Relaxed structures from a DFT study of these cases:
- an O vacancy near the interface of amorphous Al2O3 on amorphous InGa3Zn2O8
- an O vacancy with added H near the interface of amorphous Al2O3 on amorphous InGa3Zn2O8

They can include metastable forms and reference structures, such as a clean host or a free molecule. Learned potentials proposed many of the starting structures, and made any amorphous part.

A periodic cell (Al52Ga30HIn10O157Zn20, charge +1), relaxed in r2SCAN:
270
Lattice="11 0 0 0 11 0 0 0 25.3497" pbc="T T T"
Ga 8.366 3.907 0.229
O 7.87 9.394 0.228
O 0.286 9.919 0.285
In 2.523 3.908 0.428
Zn 7.561 0.351 0.721
Zn 3.62 0.677 0.68
O 5.613 7.193 0.729
Ga 9.588 9.107 0.928
Ga 5.544 5.238 0.969
Ga 3.435 7.342 1.014
O 5.792 3.201 1.207
O 3.685 5.471 1.165
O 8.951 5.464 1.156
O 1.514 7.737 1.211
In 10.983 6.201 1.258
O 8.982 2.816 1.607
O 2.991 2.291 1.665
Zn 10.925 2.88 1.682
O 3.299 10.095 1.714
O 0.367 1 1.768
Zn 1.443 9.72 1.902
O 8.975 10.57 2.144
O 6.26 0.359 2.184
O 0.779 4.467 2.323
O 9.85 7.809 2.321
Ga 6.019 2.104 2.624
O 5.993 5.502 2.814
Zn 8.29 6.405 2.75
O 3.926 7.811 2.791
O 7.249 7.994 3.112
Ga 10.279 0.403 3.154
Zn 8.689 3.665 3.27
Ga 2.798 2.011 3.443
Ga 5.615 7.278 3.351
Ga 3.854 9.852 3.436
In 7.275 10.011 3.464
O 0.36 9.845 3.589
O 4.619 2.547 3.859
O 7.257 2.468 3.946
Zn 4.736 4.584 3.908
O 0.903 6.713 3.878
Ga 10.684 8.089 3.955
O 2.873 0.342 4.112
Ga 1.233 4.803 4.079
O 9.972 1.865 4.291
O 8.703 5.237 4.29
Zn 2.753 7.132 4.307
O 5.41 9.752 4.401
O 1.73 2.936 4.578
O 3.068 5.214 4.68
O 8.617 10.69 4.948
O 2.938 8.901 5.024
Zn 1.599 10.342 5.086
Ga 8.262 1.528 5.216
O 5.166 7.197 5.18
Ga 5.417 2.438 5.569
O 5.836 4.245 5.643
O 10.031 8.043 5.642
O 0.476 4.683 5.822
Zn 10.657 2.899 5.873
Ga 4.601 8.83 5.964
O 6.596 1.147 6.118
In 7.756 4.976 6.161
Zn 4.745 5.86 6.442
O 8.704 2.861 6.522
In 2.395 3.868 6.528
Zn 10.709 6.333 6.558
O 3.966 2.389 6.734
In 9.064 9.578 6.699
O 0.6 10.341 6.679
O 4.478 10.422 6.996
O 7.034 9.155 7.189
O 9.126 5.763 7.428
O 1.308 7.057 7.407
Ga 6.258 10.801 7.378
O 0.91 2.439 7.45
Zn 1.635 0.632 7.614
O 6.283 5.957 7.675
Ga 0.849 8.758 7.702
O 3.577 5.079 7.76
O 4.189 7.994 7.768
O 8.8 0.247 8.116
Ga 4.399 1.881 8.444
O 10.124 8.898 8.441
In 7.983 2.202 8.501
O 6.08 1.141 8.708
Zn 2.794 6.674 8.702
In 6.142 7.801 8.75
Ga 3.825 9.725 8.668
O 3.088 0.711 8.901
O 2.015 9.436 8.912
Ga 5.442 4.806 8.973
Ga 0.332 2.66 9.227
O 7.123 3.983 9.202
Zn 8.816 5.06 9.162
O 9.624 3.196 9.557
O 4.468 3.273 9.631
O 5.437 9.665 9.618
O 1.547 3.919 9.83
Ga 9.521 10.927 9.827
O 0.161 0.872 9.869
Ga 9.532 7.929 9.86
O 4.858 6.255 10.006
O 7.77 7.483 9.967
O 10.079 6.229 10.203
Zn 1.794 10.93 10.308
Zn 6.215 0.197 10.587
O 8.15 0.992 10.615
O 2.041 6.823 10.604
Ga 3.044 3.307 10.772
O 9.79 9.454 11.006
In 0.633 5.334 11.179
O 2.887 9.768 11.336
O 2.389 1.739 11.5
Zn 7.906 6.316 11.503
In 9.004 2.625 11.691
Ga 4.477 6.201 11.809
Ga 2.19 8.193 11.845
O 5.214 0.948 12.043
O 0.024 3.395 12.119
O 3.56 4.537 12.075
O 8.618 4.685 12.107
Zn 3.517 0.203 12.454
O 6.169 6.532 12.464
Ga 0.93 1.639 12.707
Ga 9.831 8.989 12.835
O 3.558 7.421 12.898
O 10.096 1.209 13.049
O 8.68 7.555 12.965
O 0.636 8.263 12.962
O 7.322 2.805 13.253
O 0.661 5.605 13.294
O 1.785 0.12 13.482
Ga 6.886 7.896 13.499
Ga 6.178 1.327 13.578
O 6.999 9.676 13.564
Al 8.11 4.312 13.73
Zn 3.325 3.737 13.767
Al 0.185 4.042 13.894
O 1.52 2.825 14.044
H 5.734 3.361 14.088
Al 0.664 7.049 14.267
O 5 2.804 14.414
O 9.863 9.881 14.453
O 9.574 3.866 14.601
Al 3.77 7.497 14.709
Ga 9.803 0.729 14.808
O 7.493 5.592 14.798
O 4.174 5.689 15.024
O 3.414 9.329 15
Al 6.872 10.59 15.031
O 5.775 7.592 15.05
Al 2.049 10.52 15.094
O 2.095 6.91 15.239
O 10.365 7.23 15.43
Al 5.841 5.853 15.663
O 3.077 3.597 15.797
O 0.731 4.348 15.848
Al 8.737 6.54 15.835
O 8.295 0.311 15.905
Al 1.529 2.559 15.91
Al 2.475 5.293 15.925
O 2.414 1.007 16.007
O 10.725 1.893 16
Al 10.056 8.951 16.036
O 8.303 8.286 16.071
O 0.763 9.72 16.065
Al 4.665 3.036 16.237
O 5.879 9.859 16.311
Al 9.919 3.595 16.414
O 5.862 4.252 16.566
Al 4.197 9.436 16.604
Al 6.626 8.264 16.732
O 8.181 2.849 16.94
O 9.059 5.168 16.924
O 4.219 7.74 17.049
O 6.848 6.45 17.134
Al 7.432 4.401 17.381
Al 8.088 1.185 17.463
O 4.497 1.96 17.561
O 3.064 10.237 17.592
O 2.636 5.43 17.658
O 1.679 2.619 17.817
Al 1.314 9.675 17.772
Al 2.843 1.055 17.89
O 10.301 9.132 18.077
O 10.433 3.496 18.224
Al 3.034 7.086 18.194
O 6.664 0.599 18.305
O 1.541 8.016 18.253
Al 1.317 4.391 18.42
O 6.947 8.6 18.444
O 9.497 0.826 18.481
Al 0.055 1.83 18.541
O 1.066 0.253 18.573
O 0.22 5.768 18.588
Al 7.367 6.899 18.927
Al 9.575 5.097 18.98
Al 10.888 7.474 18.962
O 7.638 4.817 19.082
O 9.112 6.916 19.065
Al 5.305 1.585 19.167
Al 9.576 10.255 19.343
Al 6.502 10.091 19.411
O 3.583 0.987 19.607
O 4.854 9.383 19.685
O 3.59 6.844 19.822
O 6.096 2.95 20.098
O 1.998 4.29 20.112
O 6.081 6.481 20.073
O 8.091 10.087 20.236
O 0.598 1.926 20.255
Al 1.103 0.179 20.485
Al 6.261 4.74 20.527
O 5.86 0.505 20.61
O 2.246 9.797 20.585
O 9.905 4.742 20.692
O 0.32 7.529 20.681
Al 5.03 7.869 20.679
Al 3.922 10.536 20.668
O 10.572 10.332 20.762
Al 3.062 5.54 20.863
Al 1.411 3.057 21.274
O 4.49 4.623 21.385
Al 6.687 1.864 21.476
Al 0.162 5.866 21.567
Al 1.856 8.195 21.554
O 6.385 8.599 21.633
O 3.704 8.24 21.914
Al 7.734 9.595 21.911
O 8.364 2.374 21.973
O 7.295 4.913 22.032
O 1.916 6.288 21.964
Al 8.981 4.247 22.159
O 1.12 0.433 22.277
O 2.799 2.466 22.252
O 0.519 4.011 22.416
O 4.042 10.975 22.474
Al 10.74 10.203 22.6
Al 4.238 3.418 22.666
O 9.221 9.078 22.729
O 5.733 2.492 22.837
O 9.881 6.063 22.781
O 7.219 0.118 22.862
O 0.936 8.864 23.047
Al 2.597 0.842 23.053
O 5.091 6.405 23.418
Al 8.547 1.385 23.467
Al 6.667 5.788 23.455
Al 4.299 7.924 23.514
Al 5.49 10.821 23.534
Al 9.334 7.496 23.568
O 10.051 0.502 23.875
O 9.335 3.789 23.949
Al 0.098 3.992 24.09
O 7.665 7.132 24.059
O 5.466 9.163 24.163
O 4.116 3.509 24.424
O 2.172 0.566 24.704
O 2.964 8.022 24.656
Al 5.773 2.624 24.77
O 6.699 4.592 24.829
Al 1.141 8.407 24.795
O 5.189 0.891 24.9
O 7.597 1.941 24.869
O 0.979 5.191 25.013
O 10.356 7.723 24.999
O 0.576 2.614 25.089
Al 6.659 8.214 25.086
Al 0.463 0.77 25.237

A periodic cell (Al52Ga30HIn10O157Zn20, charge +1), relaxed in r2SCAN:
270
Lattice="11 0 0 0 11 0 0 0 25.3497" pbc="T T T"
O 7.867 9.388 0.209
Ga 8.326 3.926 0.3
O 0.29 9.925 0.295
In 2.521 3.907 0.451
Zn 7.536 0.325 0.655
Zn 3.624 0.667 0.692
O 5.586 7.213 0.672
Ga 9.585 9.107 0.931
Ga 5.537 5.262 0.962
Ga 3.443 7.362 1.01
O 8.954 5.494 1.127
O 5.816 3.213 1.207
O 3.683 5.484 1.15
O 1.52 7.746 1.2
In 10.996 6.21 1.265
O 8.989 2.84 1.645
O 3.013 2.284 1.674
Zn 10.931 2.88 1.731
O 3.299 10.086 1.723
O 0.371 1.002 1.795
Zn 1.443 9.711 1.923
O 8.983 10.564 2.126
O 6.27 0.354 2.152
O 0.807 4.474 2.318
O 9.859 7.8 2.318
Ga 6.033 2.092 2.613
O 6.001 5.527 2.795
Zn 8.293 6.388 2.769
O 3.935 7.812 2.79
O 7.254 7.998 3.077
Ga 10.275 0.378 3.173
Zn 8.703 3.623 3.348
Ga 5.623 7.297 3.369
In 7.283 10.017 3.445
Ga 2.821 1.997 3.453
Ga 3.849 9.848 3.453
O 0.366 9.83 3.607
O 4.642 2.531 3.855
Zn 4.77 4.568 3.894
O 0.932 6.716 3.867
O 7.254 2.416 3.969
Ga 10.692 8.073 3.958
O 2.85 0.327 4.122
Ga 1.27 4.808 4.078
O 9.977 1.868 4.284
O 8.698 5.228 4.311
Zn 2.777 7.137 4.327
O 5.423 9.757 4.387
O 1.751 2.94 4.565
O 3.104 5.215 4.668
O 8.655 10.666 4.923
O 2.957 8.907 5.044
Zn 1.599 10.332 5.138
Ga 8.289 1.494 5.247
O 5.174 7.218 5.186
Ga 5.488 2.426 5.555
O 5.879 4.246 5.613
O 9.993 7.974 5.621
O 0.507 4.678 5.815
Zn 10.675 2.9 5.873
Ga 4.631 8.852 5.985
O 6.642 1.128 6.16
In 7.773 4.986 6.214
Zn 4.759 5.839 6.4
O 8.739 2.848 6.524
In 2.421 3.823 6.523
Zn 10.727 6.31 6.56
O 4.03 2.405 6.712
In 9.081 9.532 6.687
O 0.514 10.267 6.677
O 4.529 10.439 7.007
O 7.045 9.117 7.187
O 0.924 2.416 7.429
O 1.318 7.034 7.428
Ga 6.311 10.779 7.448
O 9.168 5.741 7.477
O 6.277 5.986 7.647
O 3.6 5.069 7.732
Zn 1.484 0.542 7.751
O 4.182 8.028 7.792
Ga 0.826 8.715 7.754
O 8.769 0.195 8.095
Ga 4.42 1.875 8.42
In 7.996 2.182 8.498
O 10.087 8.807 8.469
O 6.096 1.149 8.738
Zn 2.847 6.68 8.686
Ga 3.832 9.768 8.677
In 6.135 7.798 8.774
O 3.106 0.724 8.89
Ga 5.417 4.805 8.926
O 1.992 9.521 8.877
O 7.102 3.977 9.079
Ga 0.325 2.68 9.193
Zn 8.769 5.059 9.201
O 9.619 3.188 9.556
O 4.467 3.271 9.614
O 5.476 9.7 9.609
O 0.191 0.825 9.706
O 1.546 3.921 9.805
Ga 9.532 10.884 9.799
Ga 9.456 7.857 9.896
O 4.809 6.256 9.965
O 7.721 7.325 10
Zn 1.855 0.006 10.355
O 9.96 6.165 10.416
Zn 6.252 0.231 10.629
O 8.19 0.975 10.588
O 2.002 6.912 10.551
Ga 3.044 3.307 10.748
O 9.717 9.41 10.993
In 0.705 5.369 11.169
O 2.966 9.784 11.299
O 2.391 1.733 11.467
Zn 7.902 6.165 11.629
In 9.094 2.564 11.692
Ga 4.457 6.225 11.778
Ga 2.19 8.245 11.83
O 3.491 4.59 12.014
O 5.309 1.022 12.103
O 10.938 3.559 12.117
O 8.022 4.332 12.184
O 6.122 6.603 12.439
Zn 3.655 0.169 12.472
Ga 1.063 1.58 12.783
Ga 9.796 8.984 12.823
O 10.282 1.125 12.858
O 3.518 7.422 12.894
O 8.629 7.528 13.015
O 0.639 8.329 12.957
O 0.788 5.665 13.282
O 1.956 0.089 13.487
Ga 6.822 7.93 13.498
O 6.872 9.706 13.6
O 7.978 2.203 13.749
Zn 3.575 3.832 13.744
Ga 6.085 1.444 13.766
Al 7.993 4.034 13.903
Al 0.223 4.117 13.851
O 1.556 2.888 13.989
O 5.273 3.042 14.324
Al 0.728 7.097 14.25
O 9.724 9.994 14.358
Ga 9.474 0.956 14.579
O 9.614 4.178 14.603
Al 3.762 7.472 14.705
O 7.406 5.44 14.878
O 4.151 5.654 15.001
O 3.406 9.281 15.03
O 5.756 7.558 15.076
Al 2.033 10.469 15.11
Al 6.749 10.581 15.09
O 2.106 6.907 15.285
O 10.361 7.279 15.319
Al 5.797 5.822 15.714
Al 8.79 6.469 15.671
O 10.614 1.996 15.806
Al 1.507 2.569 15.839
O 3.121 3.534 15.779
O 8.21 0.276 15.931
O 0.78 4.356 15.858
Al 2.486 5.249 15.912
Al 9.964 9.004 15.87
O 2.297 0.979 16.011
Al 4.773 3.063 16.024
O 8.284 8.211 16.031
O 0.684 9.679 16.015
Al 9.927 3.658 16.381
O 5.822 9.811 16.398
O 5.768 4.277 16.738
Al 4.144 9.342 16.657
Al 6.642 8.224 16.766
O 8.155 2.904 16.895
O 9.069 5.232 16.948
H 5.237 1.013 17.077
O 4.186 7.661 17.076
O 6.788 6.434 17.202
O 4.644 1.769 17.282
Al 8.078 1.224 17.441
Al 7.413 4.473 17.378
O 2.958 10.191 17.541
O 2.62 5.387 17.653
Al 1.182 9.635 17.744
O 1.661 2.598 17.791
Al 2.693 0.976 17.85
O 10.297 9.157 18.142
O 10.439 3.518 18.2
Al 2.971 7.043 18.188
O 6.644 0.633 18.312
O 1.506 8.008 18.273
Al 1.288 4.392 18.401
O 9.493 0.877 18.457
Al 0.038 1.856 18.547
O 6.971 8.586 18.481
O 1.028 0.247 18.571
O 0.214 5.789 18.606
Al 9.567 5.122 18.971
Al 7.355 6.879 18.964
Al 10.851 7.492 18.992
O 7.644 4.805 19.105
O 9.096 6.92 19.139
Al 5.364 1.566 19.244
Al 9.567 10.312 19.341
O 3.618 1.032 19.46
Al 6.472 9.972 19.546
O 4.749 9.373 19.581
O 3.553 6.824 19.815
O 1.976 4.287 20.107
O 6.055 6.456 20.103
O 0.594 1.933 20.25
O 6.132 2.895 20.166
O 8.098 10.245 20.246
Al 1.063 0.188 20.502
Al 6.264 4.704 20.537
O 5.77 0.453 20.621
Al 4.968 7.861 20.599
O 2.238 9.851 20.598
Al 3.92 10.571 20.621
O 9.93 4.753 20.682
O 0.306 7.541 20.716
O 10.547 10.348 20.784
Al 3.051 5.522 20.865
Al 1.405 3.061 21.275
O 6.399 8.749 21.347
O 4.48 4.594 21.373
Al 6.732 1.734 21.589
Al 0.165 5.87 21.573
Al 1.845 8.219 21.555
O 3.7 8.249 21.887
Al 7.734 9.686 21.903
O 8.401 2.407 21.97
O 7.307 4.914 22.036
O 1.914 6.284 21.974
Al 8.991 4.269 22.121
O 2.795 2.464 22.241
O 1.081 0.473 22.291
O 0.504 3.993 22.429
O 4.002 10.986 22.457
Al 10.714 10.243 22.626
Al 4.24 3.405 22.667
O 9.194 9.111 22.744
O 7.115 0.17 22.78
O 9.868 6.014 22.817
O 5.737 2.495 22.862
O 0.924 8.896 23.049
Al 2.572 0.847 23.055
O 5.092 6.414 23.349
Al 6.661 5.79 23.44
Al 4.28 7.917 23.489
Al 5.457 10.837 23.505
Al 8.79 1.774 23.595
Al 9.332 7.503 23.555
O 10.076 0.581 23.935
O 9.346 3.634 23.959
O 7.651 7.155 24.004
Al 0.119 3.993 24.109
O 5.491 9.151 24.063
O 4.109 3.505 24.429
O 2.964 8.04 24.643
O 2.178 0.569 24.712
Al 5.761 2.611 24.774
O 6.708 4.627 24.832
Al 1.139 8.426 24.796
O 5.191 0.872 24.906
O 7.589 1.975 24.894
O 0.977 5.209 25.011
O 10.353 7.735 24.986
Al 6.653 8.225 25.049
O 0.607 2.632 25.126
Al 0.484 0.778 25.279

A periodic cell (Al52Ga30HIn10O157Zn20, charge +1), relaxed in r2SCAN:
270
Lattice="11 0 0 0 11 0 0 0 25.3497" pbc="T T T"
O 7.872 9.374 0.199
Ga 8.324 3.917 0.289
O 0.288 9.913 0.291
In 2.526 3.888 0.429
O 5.582 7.188 0.642
Zn 7.55 0.315 0.657
Zn 3.62 0.653 0.687
Ga 9.586 9.093 0.931
Ga 5.537 5.242 0.953
Ga 3.434 7.34 1.019
O 3.681 5.462 1.145
O 8.95 5.485 1.117
O 5.828 3.199 1.192
O 1.516 7.734 1.206
In 10.994 6.196 1.264
O 8.988 2.828 1.63
O 3.014 2.274 1.665
Zn 10.933 2.869 1.718
O 3.297 10.073 1.72
O 0.369 0.991 1.784
Zn 1.44 9.705 1.923
O 6.273 0.345 2.144
O 8.983 10.554 2.121
O 0.794 4.465 2.32
O 9.857 7.789 2.319
Ga 6.035 2.083 2.607
O 5.997 5.518 2.787
Zn 8.29 6.378 2.763
O 3.937 7.797 2.789
O 7.248 7.99 3.06
Ga 10.274 0.372 3.169
Zn 8.709 3.608 3.34
Ga 2.822 1.992 3.448
Ga 5.623 7.286 3.374
In 7.282 10.008 3.444
Ga 3.847 9.84 3.451
O 0.365 9.824 3.605
O 4.645 2.522 3.851
Zn 4.769 4.56 3.893
O 0.932 6.71 3.872
O 7.256 2.407 3.961
Ga 10.691 8.067 3.958
O 2.848 0.32 4.114
Ga 1.268 4.8 4.076
O 9.977 1.864 4.279
O 8.697 5.216 4.301
Zn 2.776 7.13 4.334
O 5.423 9.746 4.382
O 1.752 2.934 4.562
O 3.104 5.208 4.665
O 8.657 10.66 4.918
O 2.96 8.902 5.042
Zn 1.599 10.326 5.138
Ga 8.286 1.486 5.245
O 5.177 7.212 5.191
Ga 5.486 2.416 5.555
O 5.881 4.238 5.61
O 9.99 7.972 5.621
O 0.506 4.672 5.813
Zn 10.675 2.894 5.877
Ga 4.636 8.85 5.987
O 6.641 1.117 6.158
In 7.775 4.978 6.208
Zn 4.764 5.829 6.404
O 8.739 2.841 6.521
In 2.421 3.822 6.523
Zn 10.729 6.308 6.556
O 4.03 2.405 6.711
In 9.078 9.53 6.689
O 0.512 10.265 6.676
O 4.529 10.438 7.003
O 7.042 9.113 7.182
O 0.928 2.42 7.437
O 1.315 7.034 7.43
O 9.167 5.74 7.468
Ga 6.308 10.776 7.464
O 3.597 5.069 7.732
O 6.278 5.98 7.651
Zn 1.475 0.542 7.757
O 4.182 8.03 7.797
Ga 0.823 8.715 7.758
O 8.762 0.188 8.104
Ga 4.415 1.885 8.425
In 8.001 2.181 8.501
O 10.085 8.811 8.475
O 6.095 1.164 8.736
Zn 2.85 6.679 8.684
Ga 3.831 9.774 8.677
In 6.134 7.798 8.775
O 3.107 0.725 8.887
Ga 5.427 4.805 8.94
O 1.99 9.523 8.878
O 7.112 3.978 9.088
Ga 0.34 2.685 9.207
Zn 8.783 5.055 9.194
O 9.629 3.19 9.55
O 4.466 3.278 9.621
O 5.49 9.719 9.59
O 0.194 0.822 9.702
O 1.56 3.924 9.827
Ga 9.531 10.885 9.811
Ga 9.447 7.865 9.9
O 4.819 6.256 9.974
O 7.712 7.335 10.015
Zn 1.861 0.014 10.358
O 9.96 6.174 10.407
Zn 6.251 0.249 10.631
O 8.191 0.986 10.589
O 2.025 6.912 10.553
Ga 3.058 3.313 10.78
O 9.697 9.406 11.01
In 0.705 5.388 11.168
O 2.99 9.792 11.284
O 2.391 1.734 11.469
Zn 7.899 6.154 11.62
In 9.091 2.579 11.689
Ga 4.46 6.227 11.787
Ga 2.207 8.258 11.822
O 5.317 1.048 12.108
O 10.902 3.611 12.111
O 3.54 4.574 12.054
O 7.992 4.33 12.187
Zn 3.674 0.174 12.47
O 6.126 6.58 12.455
O 10.301 1.123 12.824
Ga 1.085 1.564 12.802
Ga 9.794 8.966 12.841
O 3.535 7.444 12.895
O 0.651 8.335 12.936
O 8.659 7.473 13.061
O 0.843 5.681 13.283
O 1.98 0.076 13.486
Ga 6.842 7.882 13.52
O 6.918 9.656 13.571
Ga 6.102 1.431 13.788
O 8.018 2.225 13.757
Zn 3.688 3.864 13.803
Al 0.227 4.144 13.831
Al 8.003 4.048 13.911
O 1.514 2.891 13.991
Al 0.76 7.121 14.242
O 9.75 9.99 14.366
Ga 9.504 0.963 14.544
O 5.251 2.933 14.471
O 9.623 4.292 14.594
Al 3.78 7.5 14.71
O 7.387 5.44 14.89
O 4.158 5.679 14.991
O 3.452 9.315 15.037
Al 6.801 10.557 15.038
O 5.764 7.574 15.105
Al 2.066 10.495 15.123
O 2.127 6.944 15.292
O 10.4 7.305 15.315
Al 8.838 6.463 15.598
Al 5.781 5.812 15.735
O 10.592 2.031 15.787
Al 1.503 2.592 15.832
O 3.103 3.57 15.764
O 8.247 0.278 15.9
O 0.769 4.386 15.87
Al 2.484 5.272 15.908
Al 9.992 9.011 15.907
O 2.306 1.011 16.003
O 8.297 8.194 16.028
O 0.721 9.695 16.016
Al 4.711 2.995 16.195
Al 9.951 3.724 16.367
O 5.881 9.852 16.429
Al 4.172 9.383 16.667
O 8.192 2.977 16.815
O 5.755 4.274 16.752
Al 6.662 8.207 16.778
O 9.077 5.288 16.944
O 4.193 7.701 17.097
O 6.758 6.428 17.227
Al 8.197 1.316 17.332
Al 7.41 4.515 17.347
H 6.244 0.155 17.448
O 4.448 1.897 17.535
O 2.617 5.414 17.648
O 2.992 10.237 17.553
Al 1.222 9.671 17.742
Al 2.776 1.058 17.848
O 1.628 2.622 17.785
O 6.672 0.744 18.115
O 10.275 9.17 18.099
O 10.42 3.539 18.195
Al 2.969 7.067 18.192
O 1.503 8.036 18.282
Al 1.284 4.407 18.386
O 9.488 0.91 18.454
Al 0.051 1.877 18.547
O 6.951 8.57 18.505
O 1.016 0.258 18.562
O 0.215 5.805 18.608
Al 9.566 5.131 18.959
Al 7.346 6.848 18.972
Al 10.842 7.507 18.989
O 7.641 4.801 19.09
Al 5.225 1.595 19.171
O 9.086 6.928 19.153
Al 9.562 10.328 19.32
O 3.496 0.988 19.6
O 4.71 9.29 19.626
Al 6.442 9.776 19.748
O 3.531 6.792 19.824
O 6.107 2.863 20.13
O 1.961 4.265 20.097
O 6.047 6.432 20.121
O 8.102 10.219 20.245
O 0.563 1.928 20.255
Al 1.082 0.182 20.464
O 5.802 0.419 20.474
Al 6.255 4.667 20.518
Al 4.918 7.778 20.637
O 2.194 9.78 20.591
Al 3.859 10.511 20.616
O 9.917 4.748 20.67
O 0.284 7.528 20.721
O 10.546 10.354 20.764
Al 3.029 5.483 20.861
Al 1.396 3.039 21.27
O 6.419 8.732 21.337
O 4.47 4.569 21.36
Al 6.717 1.701 21.522
Al 0.147 5.853 21.56
Al 1.823 8.188 21.557
O 8.39 2.381 21.944
O 3.683 8.225 21.911
Al 7.776 9.672 21.924
O 7.301 4.883 22.02
O 1.897 6.258 21.968
Al 8.985 4.237 22.1
O 1.107 0.45 22.263
O 2.783 2.464 22.258
O 0.485 3.972 22.416
O 4.016 10.969 22.428
Al 10.739 10.236 22.601
O 7.09 0.143 22.735
Al 4.245 3.381 22.654
O 5.731 2.45 22.827
O 9.867 5.991 22.821
O 9.22 9.095 22.751
Al 2.585 0.835 23.041
O 0.925 8.878 23.054
O 5.106 6.409 23.302
Al 6.669 5.773 23.421
Al 4.277 7.896 23.507
Al 5.454 10.823 23.495
Al 8.793 1.766 23.573
Al 9.344 7.482 23.558
O 10.086 0.574 23.907
O 9.34 3.612 23.946
O 7.654 7.146 23.984
Al 0.113 3.984 24.097
O 5.495 9.135 24.051
O 4.13 3.497 24.417
O 2.18 0.553 24.696
O 2.962 8.019 24.654
Al 5.769 2.587 24.754
O 6.712 4.613 24.814
Al 1.137 8.413 24.799
O 5.18 0.857 24.893
O 7.587 1.943 24.87
O 0.976 5.193 25.006
O 10.355 7.716 24.991
Al 6.658 8.209 25.041
O 0.608 2.621 25.115
Al 0.485 0.766 25.265
